Relaxed structures: amorphous Hf43Al37Ti20 oxide

A learned potential made each cell by melting and quenching, and DFT then relaxed it at 0 K.

A cell of the glass, with its volume free (Al14Hf16O67Ti7), relaxed in r2SCAN+rVV10:
104
Lattice="10.6464 0 0 0 10.6464 0 0 0 10.6464" pbc="T T T"
O 9.611 7.135 0.029
Hf 9.101 0.485 0.221
O 0.755 4.35 0.181
Al 6.366 0.288 0.274
O 1.677 6.663 0.253
O 1.739 0.757 0.377
Al 7.644 5.125 0.35
O 6.445 6.527 0.536
O 4.063 7.676 0.612
O 6.384 3.897 0.784
O 7.603 9.563 0.808
O 7.527 1.537 0.972
O 10.296 2.002 1.057
O 3.76 5.012 1.134
Ti 0.172 6.233 1.081
O 9.062 4.961 1.431
O 4.328 2.706 1.706
O 10.088 10.089 1.734
O 5.533 0.411 1.934
Ti 6.136 2.374 2.01
Hf 4.895 6.421 2.031
Hf 1.038 0.655 2.263
Hf 10.265 3.621 2.367
Al 7.234 8.853 2.355
O 0.301 7.435 2.528
O 2.636 10.242 2.533
O 5.609 8.308 2.577
Hf 2.967 3.955 2.716
O 1.087 5.08 2.687
O 8.31 7.502 2.708
O 1.51 2.55 2.803
Hf 4.381 9.818 3.143
O 6.245 5.487 3.353
O 3.574 5.812 3.447
Hf 9.797 8.929 3.429
O 9.347 2.572 3.634
O 6.567 2.814 3.688
O 7.808 9.728 3.816
Al 0.456 6.285 3.939
O 9.601 5.287 4.018
Ti 7.966 6.123 3.961
O 0.294 10.455 4.142
O 4.054 3.261 4.327
O 3.593 8.295 4.418
Al 5.679 4.256 4.627
Al 8.263 2.821 4.936
O 5.097 10.531 4.865
O 10.413 7.789 4.95
Al 3.388 6.533 5.073
O 1.625 6.116 5.272
O 7.758 7.203 5.297
Ti 6.918 10.366 5.42
O 7.978 1.165 5.467
O 7.315 4.275 5.496
O 2.595 0.409 5.564
Ti 3.162 2.248 5.685
O 4.688 5.348 5.729
O 1.609 3.11 5.776
Al 0.902 10.524 5.763
Hf 3.697 9.236 6.254
O 9.418 2.919 6.51
O 5.772 8.73 6.561
O 3.426 7.259 6.745
Al 0.323 3.731 6.764
O 10.103 5.308 6.833
Hf 0.486 7.081 6.765
O 1.438 9.105 6.839
Al 7.484 7.794 6.939
O 7.919 9.652 6.898
O 10.401 0.26 7.013
O 4.241 2.481 7.026
O 6.297 0.859 7.155
Hf 8.181 4.654 7.533
O 6.78 6.202 7.455
Hf 8.583 1.117 7.568
Hf 4.79 5.873 7.694
O 9.267 7.598 7.693
O 4.063 10.315 7.934
Al 5.735 2.377 8.042
O 7.467 2.812 7.977
Hf 6.037 9.889 8.27
O 0.982 3.814 8.39
Al 0.834 10.073 8.369
O 1.719 0.959 8.519
O 1.348 6.729 8.517
O 5.442 4.124 8.593
O 4.674 7.561 8.881
O 7.123 8.228 9.081
O 9.762 1.632 9.243
O 3.352 5.349 9.241
O 7.577 0.256 9.341
O 8.322 5.046 9.409
Al 1.568 5.179 9.407
Ti 8.981 8.182 9.407
O 2.224 9.224 9.467
O 10.082 9.656 9.47
Hf 3.315 0.552 9.679
O 5.265 1.605 9.715
Ti 2.881 7.565 9.751
Hf 0.863 2.404 9.938
O 2.948 2.632 9.935
O 5.232 9.736 10.222
Al 5.69 7.916 10.296
Hf 4.494 3.765 10.366

A cell of the glass, with its volume free (Al12Hf15O62Ti7), relaxed in r2SCAN+rVV10:
96
Lattice="10.3545 0 0 0 10.3545 0 0 0 10.3545" pbc="T T T"
Al 1.795 1.74 0.045
O 1.324 3.433 0.115
O 7.829 6.517 0.115
O 5.438 8.007 0.227
Al 3.865 7.279 0.325
Hf 9.446 9.967 0.445
O 1.41 5.891 0.466
O 9.099 3.998 0.572
O 4.282 5.587 0.586
O 4.273 3.164 1.073
O 6.524 1.267 1.305
O 2.787 8.082 1.434
Ti 0.416 4.361 1.513
O 6.868 4.27 1.639
O 2.354 1.425 1.655
Hf 8.19 2.471 1.722
Al 5.138 4.551 1.723
Hf 0.738 7.483 1.787
Hf 6.624 8.747 1.764
Hf 4.52 1.247 1.924
O 9.184 8.493 1.901
O 9.183 0.619 2.101
Al 7.904 5.72 2.107
O 9.735 5.892 2.179
O 10.226 2.811 2.373
O 4.886 9.621 2.385
O 6.676 6.937 2.51
O 1.776 4.27 2.783
O 1.01 9.185 2.898
O 4.551 5.174 3.289
Hf 1.559 2.182 3.381
Hf 3.118 8.924 3.37
O 1.905 6.77 3.468
O 7.33 9.526 3.562
O 7.886 2.51 3.669
O 3.172 0.695 3.779
O 5.44 1.825 3.756
Hf 9.476 9.747 3.752
O 7.59 5.208 3.935
Al 2.877 5.026 3.99
O 4.851 7.811 4.163
Ti 5.907 6.14 4.312
O 0.473 0.877 4.508
O 2.992 3.196 4.512
Al 6.214 8.824 4.749
Al 6.902 1.393 4.779
Al 4.066 1.844 4.828
Al 8.131 3.817 4.956
O 9.684 8.096 4.988
O 2.419 8.882 5.234
O 9.83 3.29 5.325
Hf 1.234 7.329 5.337
O 8.484 0.606 5.36
O 7.02 7.416 5.384
O 2.704 5.802 5.637
O 5.851 10.282 5.611
O 6.853 2.841 5.906
O 5.277 5.323 5.85
O 10.304 5.827 5.98
Ti 9.973 1.394 6.122
Ti 8.608 6.801 6.192
O 4.204 1.556 6.522
O 7.988 5.025 6.47
O 1.428 2.441 6.805
O 4.4 8.157 6.844
Hf 0.252 4.136 7.064
Ti 4.704 9.857 7.1
O 0.007 10.32 7.235
Hf 6.214 4.155 7.328
Hf 3.869 6.199 7.29
Al 2.828 1.736 7.55
O 1.228 7.605 7.477
O 9.397 2.569 7.679
O 8.429 7.61 7.765
O 2.932 10.295 7.905
O 1.967 5.017 8.148
O 5.856 6.259 8.129
O 4.35 4.284 8.175
Hf 1.238 9.413 8.367
O 6.003 9.554 8.362
O 6.425 1.893 8.501
O 9.946 5.397 8.692
Al 8.104 2.416 8.784
O 7.48 4.072 8.907
Hf 6.818 7.686 9.035
Ti 1.1 6.476 9.051
O 3.101 7.046 9.099
O 2.972 2.252 9.19
Al 8.552 5.138 9.724
Ti 6.237 0.603 9.787
Hf 3.177 4.21 9.843
O 0.798 0.411 9.912
O 0.399 8.22 10.003
O 8.522 1.391 10.109
O 4.58 0.506 10.322
O 7.544 9.383 10.344

A cell of the glass, with its volume free (Al14Hf15O65Ti7), relaxed in r2SCAN+rVV10:
101
Lattice="10.5535 0 0 0 10.5535 0 0 0 10.5535" pbc="T T T"
O 8.071 0.475 0.301
Hf 2.655 4.798 0.337
O 5.972 8.956 0.327
Ti 8.906 9.124 0.426
Ti 0.72 1.62 0.891
O 6.937 6.426 0.923
O 4.663 1.161 1.101
O 6.31 3.592 1.1
O 1.685 6.366 1.107
O 10.264 7.956 1.128
O 1.397 3.39 1.18
O 4.352 6.953 1.163
Ti 3.201 10.415 1.543
O 10.19 10.474 1.685
O 3.813 4.045 1.971
O 7.959 9.017 1.988
O 9.666 2.322 2.092
Al 8.685 0.808 2.207
Hf 6.128 8.059 2.153
Ti 7.182 5.171 2.276
O 1.899 9.284 2.277
O 6.855 1.049 2.428
O 2.084 1.24 2.406
Ti 5.656 2.385 2.409
O 8.909 5.034 2.377
O 4.318 9.221 2.409
Hf 2.894 7.537 2.55
Al 0.225 8.931 2.571
Hf 2.49 3.058 3.03
Al 9.86 3.762 3.061
O 6.689 3.565 3.544
O 6.841 6.546 3.474
O 1.048 7.281 3.453
O 0.928 4.087 3.716
O 8.549 0.696 4.032
O 4.829 1.52 3.959
O 6.352 8.956 4.002
O 3.915 6.992 4.108
O 10.09 9.133 4.171
Hf 6.608 0.313 4.552
O 9.299 3.669 4.74
Al 7.331 7.688 4.903
O 2.754 2.871 5.037
Al 7.605 3.321 5.045
Hf 0.238 7.457 5.227
O 2.553 10.184 5.301
O 0.442 1.534 5.393
O 8.841 6.844 5.377
Hf 9.708 0.044 5.568
Hf 3.627 1.157 5.667
Hf 0.742 3.426 5.742
Al 4.253 7.11 5.79
O 7.236 1.884 5.974
O 7.342 4.703 6.039
O 7.686 9.439 5.978
O 6.108 7.19 6.099
O 5.364 0.245 6.233
O 0.337 5.656 6.261
O 2.119 7.396 6.253
Al 9.019 5.344 6.459
O 0.049 8.977 6.64
Al 2.534 9.07 6.607
O 4.203 8.567 6.826
O 4.057 5.763 6.926
O 9.86 3.767 7.205
O 5.302 3.376 7.257
O 2.164 3.927 7.323
O 9.587 0.761 7.439
Hf 6.058 5.43 7.387
Hf 6.108 9.18 7.356
O 3.274 1.433 7.729
Al 6.601 2.014 7.699
Hf 2.015 5.9 7.758
Al 3.649 3.155 7.958
O 8.283 5.753 8.06
O 1.996 9.644 8.162
O 7.146 0.213 8.414
Al 0.347 9.041 8.38
O 8.003 2.669 8.715
O 6.058 7.415 8.661
O 0.616 7.349 8.86
O 4.775 9.968 8.894
Ti 8.974 0.946 9.034
Al 3.048 0.139 9.103
Hf 9.546 3.952 9.106
O 5.667 2.019 9.31
O 6.318 5 9.355
O 3.183 6.385 9.357
O 0.984 4.914 9.511
O 3.847 3.758 9.621
O 10.056 9.977 9.572
Al 7.569 6.391 9.704
O 8.442 7.957 9.746
O 10.218 2.206 9.93
Hf 4.442 7.891 9.909
Al 5.59 3.601 10.055
Hf 6.08 0.329 10.349
O 2.082 0.978 10.399
O 9.183 5.512 10.377
Ti 0.146 6.582 10.499
O 3.16 9.361 10.535

A cell of the glass, with its volume free (Al12Hf15O62Ti7), relaxed in r2SCAN+rVV10:
96
Lattice="10.3581 0 0 0 10.3581 0 0 0 10.3581" pbc="T T T"
Ti 3.843 0.152 0.327
O 0.3 6.497 0.365
Hf 6.461 4.03 0.54
O 8.333 5.395 0.509
O 2.753 6.987 0.578
Al 8.613 2.055 0.665
O 2.418 1.565 0.898
O 4.481 3.66 1.007
O 5.441 7.435 1.116
O 5.219 0.519 1.239
Al 10.124 4.737 1.187
Ti 1.18 7.869 1.229
O 8.831 0.381 1.259
Hf 0.624 0.472 1.322
Al 7.62 9.485 1.276
O 8.096 7.77 1.449
O 1.719 4.481 1.488
O 7.033 2.37 1.575
O 2.832 9.378 1.563
Ti 3.108 2.98 1.889
O 9.48 3.187 1.857
O 6.621 5.106 2.223
Hf 3.909 7.713 2.237
O 0.258 9.122 2.44
Ti 8.117 6.224 2.521
O 9.974 5.669 2.752
O 6.763 9.827 2.774
O 1.884 7.284 2.896
Hf 6.135 1.454 3.098
O 4.068 1.775 3.108
O 0.424 1.267 3.195
O 3.889 5.865 3.346
Al 9.515 2.518 3.483
Hf 1.742 5.382 3.462
O 2.461 3.47 3.699
O 6.748 7.161 3.667
O 8.041 1.771 3.981
Hf 5.731 5.375 4.104
O 4.489 8.674 4.074
O 5.706 3.397 4.297
Hf 0.196 9.871 4.34
O 7.937 5.253 4.36
Hf 6.621 8.917 4.552
O 8.631 9.446 4.673
Ti 3.199 2.012 4.774
O 2.478 0.346 4.862
O 10.059 3.423 4.905
O 6.166 0.493 5.008
O 0.972 5.547 5.322
O 1.335 8.613 5.35
Ti 3.335 9.026 5.466
O 10.047 0.916 5.743
Hf 9.176 5.088 5.808
Hf 7.96 0.852 5.9
O 4.503 2.051 6.079
Al 5.751 3.427 6.146
O 5.663 5.348 6.14
Al 0.43 2.414 6.168
O 3.292 7.294 6.186
O 2.122 2.701 6.268
O 7.486 2.985 6.34
O 9.466 7.066 6.254
Hf 1.297 7.043 6.618
O 7.209 9.093 6.714
O 4.376 9.484 6.903
Al 8.628 8.18 7.348
O 9.977 2.69 7.689
O 9.801 9.439 7.686
O 4.935 3.769 7.794
O 8.574 4.805 7.753
O 7.353 1.081 7.858
Hf 3.502 2.349 7.892
Al 5.139 5.597 7.916
Al 8.182 2.978 7.998
O 2.056 8.521 8.012
Al 3.837 7.984 8.128
O 5.63 7.482 8.228
O 0.683 6.074 8.266
Hf 5.936 9.986 8.326
O 1.744 1.135 8.417
O 3.468 6.16 8.457
Ti 0.936 9.829 8.538
O 8.491 7.228 8.824
O 4.647 1.157 8.989
Al 0.737 2.697 9.103
O 2.343 3.566 9.054
Al 9.42 5.702 9.126
O 6.071 5.355 9.443
O 4.219 9.14 9.489
O 7.808 2.962 9.703
Hf 2.002 5.486 9.747
O 0.062 4.258 9.829
O 6.969 9.308 9.945
Hf 6.799 7.186 10.032
O 10.233 1.65 10.199
O 0.793 9.302 10.287

A cell of the glass, with its volume free (Al14Hf15O65Ti7), relaxed in r2SCAN+rVV10:
101
Lattice="10.5579 0 0 0 10.5579 0 0 0 10.5579" pbc="T T T"
Al 1.058 1.343 0.172
Al 7.79 7.393 0.193
O 8.923 8.792 0.247
Hf 0.084 4.675 0.514
O 2.578 0.433 0.626
O 6.542 4.232 0.553
Hf 8.724 1.636 0.72
O 0.808 2.931 0.885
O 1.107 8.553 0.892
O 3.714 5.149 1.069
O 10.324 0.463 1.328
O 7.192 0.622 1.334
Al 10.157 9.28 1.419
Ti 2.733 9.23 1.476
O 7.403 6.81 1.842
O 9.334 5.106 2.097
O 1.161 5.562 2.15
O 5.056 2.391 2.19
Hf 7.324 4.681 2.263
Al 2.891 5.944 2.375
O 3.477 7.675 2.434
O 8.32 2.777 2.453
O 4.049 10.16 2.627
Hf 5.948 0.719 2.807
O 6.261 9.269 2.946
O 9.591 8.925 3.016
O 1.662 9.862 3.144
O 5.813 4.763 3.511
Hf 7.755 8.045 3.468
Al 4.673 8.562 3.489
Hf 4.327 3.287 3.729
O 2.379 2.779 3.788
Hf 10.368 5.459 3.785
O 3.476 5.177 3.87
Al 3.016 0.035 4.183
O 5.796 7.321 4.201
Ti 8.658 2.531 4.272
Ti 0.159 10.018 4.302
O 7.101 1.285 4.388
O 10.457 3.523 4.453
O 1.25 6.627 4.528
O 9.574 0.846 4.593
O 4.349 1.223 4.572
O 8.919 6.735 4.559
O 7.957 4.186 4.658
Ti 5.006 5.904 4.93
O 3.811 9.163 4.962
O 1.605 0.7 5.231
O 7.988 9.144 5.154
Ti 1.435 2.764 5.26
O 5.236 3.347 5.699
O 3.662 6.778 5.825
O 0.218 9.051 5.781
Ti 1.846 6.2 6.142
Hf 7.892 0.348 6.204
Al 4.617 1.726 6.258
O 1.965 4.372 6.252
O 8.371 2.397 6.357
O 6.094 5.8 6.423
Hf 9.143 7.883 6.388
Hf 7.018 3.991 6.552
Al 3.631 8.458 6.648
O 10.495 6.166 6.719
O 3.008 2.146 6.849
O 6.002 0.97 7.09
O 0.622 2.464 7.104
O 9.725 0.527 7.31
Hf 1.494 0.522 7.399
O 3.121 10.018 7.362
O 2.195 7.557 7.511
O 8.026 6.816 7.602
O 7.975 9.374 7.571
O 5.01 8.095 7.749
O 8.582 4.517 7.904
Al 1.995 3.419 8.005
Al 6.303 6.873 8.019
Hf 9.452 2.611 8.226
O 6.833 3.051 8.443
Ti 9.818 5.952 8.447
O 10.076 7.972 8.404
O 3.138 4.472 8.782
Al 6.154 1.408 8.916
O 0.31 4.13 8.851
O 5.993 5.43 8.998
O 0.882 9.896 9.016
Hf 9.288 9.919 8.963
O 2.128 1.75 9.142
Hf 1.519 8.014 9.332
O 7.823 0.897 9.399
Al 4.972 8.822 9.389
O 5.026 0.005 9.498
Al 7.496 4.466 9.561
O 10.152 1.313 9.667
O 4.783 2.367 9.804
O 6.437 7.906 9.77
Al 3.632 1.058 9.895
O 0.663 6.292 9.877
Hf 4.576 4.388 10.072
O 8.588 5.945 10.06
O 8.852 3.422 10.274
O 3.405 8.5 10.252

A cell of the glass, with its volume free (Al12Hf15O62Ti7), relaxed in r2SCAN+rVV10:
96
Lattice="10.4424 0 0 0 10.4424 0 0 0 10.4424" pbc="T T T"
O 3.505 6.593 0.075
Al 6.415 3.447 0.209
O 10.156 8.21 0.165
O 0.204 0.468 0.313
O 3.001 1.368 0.343
O 2.417 4.13 0.366
O 8.235 1.082 0.496
Al 1.899 0.003 0.643
O 5.657 0.041 0.888
Hf 9.787 2.387 0.899
O 6.732 7.095 0.905
Hf 1.741 6.13 1.133
O 8.134 9.058 1.321
O 10.324 5.608 1.351
Al 2.667 2.728 1.464
Hf 4.861 6.076 1.483
Hf 8.883 6.954 1.453
Al 6.869 1.117 1.594
O 6.379 2.777 1.806
O 4.455 8.028 1.844
O 1.003 2.45 2.088
Hf 6.199 8.94 2.122
O 2.188 10.019 2.336
O 3.107 5.41 2.424
O 1.715 7.63 2.486
O 8.962 2.913 2.689
O 3.61 2.657 2.904
O 8.207 5.649 2.877
O 5.523 5.036 3.047
Al 3.274 8.66 3.087
O 7.079 0.276 3.153
O 9.428 7.853 3.182
O 9.938 0.424 3.314
Hf 7.158 3.948 3.33
Hf 0.588 9.152 3.364
O 6.752 7.703 3.665
O 4.904 9.523 3.783
Hf 0.24 2.414 4.044
O 3.848 7.264 4.167
O 1.468 4.119 4.418
Hf 3.189 5.361 4.414
Ti 8.342 6.741 4.433
Al 3.348 2.272 4.546
Al 5.961 0.556 4.576
O 6.801 2.401 4.697
O 2.062 9 4.729
Ti 8.783 0.001 4.812
O 1.859 1.406 5.029
Ti 5.383 7.743 5.018
O 9.633 3.823 5.151
O 7.385 5.032 5.154
O 4.451 1.097 5.293
O 10.032 9.188 5.314
O 3.842 3.749 5.437
O 9.871 6.456 5.361
O 9.294 1.499 5.581
Al 0.436 4.988 5.713
O 1.823 6.227 5.748
O 7.13 10.165 5.7
O 5.103 5.999 5.974
O 7.283 7.518 6.02
Hf 8.024 3.186 6.114
Ti 0.827 7.84 6.21
Hf 3.11 10.221 6.162
O 4.82 8.912 6.339
Al 6.807 5.923 6.709
O 5.996 3.436 7.236
Ti 4.306 4.273 7.152
O 2.249 8.511 7.253
O 0.303 4.518 7.501
O 8.09 4.907 7.494
O 10.205 7.722 7.603
Hf 6.592 8.983 7.609
O 3.27 0.514 7.915
O 8.262 2.429 8.037
O 3.167 3.184 7.954
O 6.02 0.434 8.069
O 3.41 5.679 8.06
O 6.39 6.865 8.216
Al 6.505 2.061 8.255
Ti 9.103 4.066 8.792
Hf 1.874 4.39 8.869
Hf 3.3 7.714 8.875
O 8.159 9.283 8.897
O 4.994 8.805 8.994
Al 10.149 7.138 9.201
O 1.263 6.353 9.464
Hf 4.395 0.33 9.551
O 5.592 2.262 9.718
O 0.156 3.339 9.709
O 8.714 6.16 9.702
Al 6.925 6.312 9.741
O 2.726 9.309 10.033
O 5.819 5.032 10.344
O 8.159 3.659 10.369
Ti 9.032 9.81 10.396
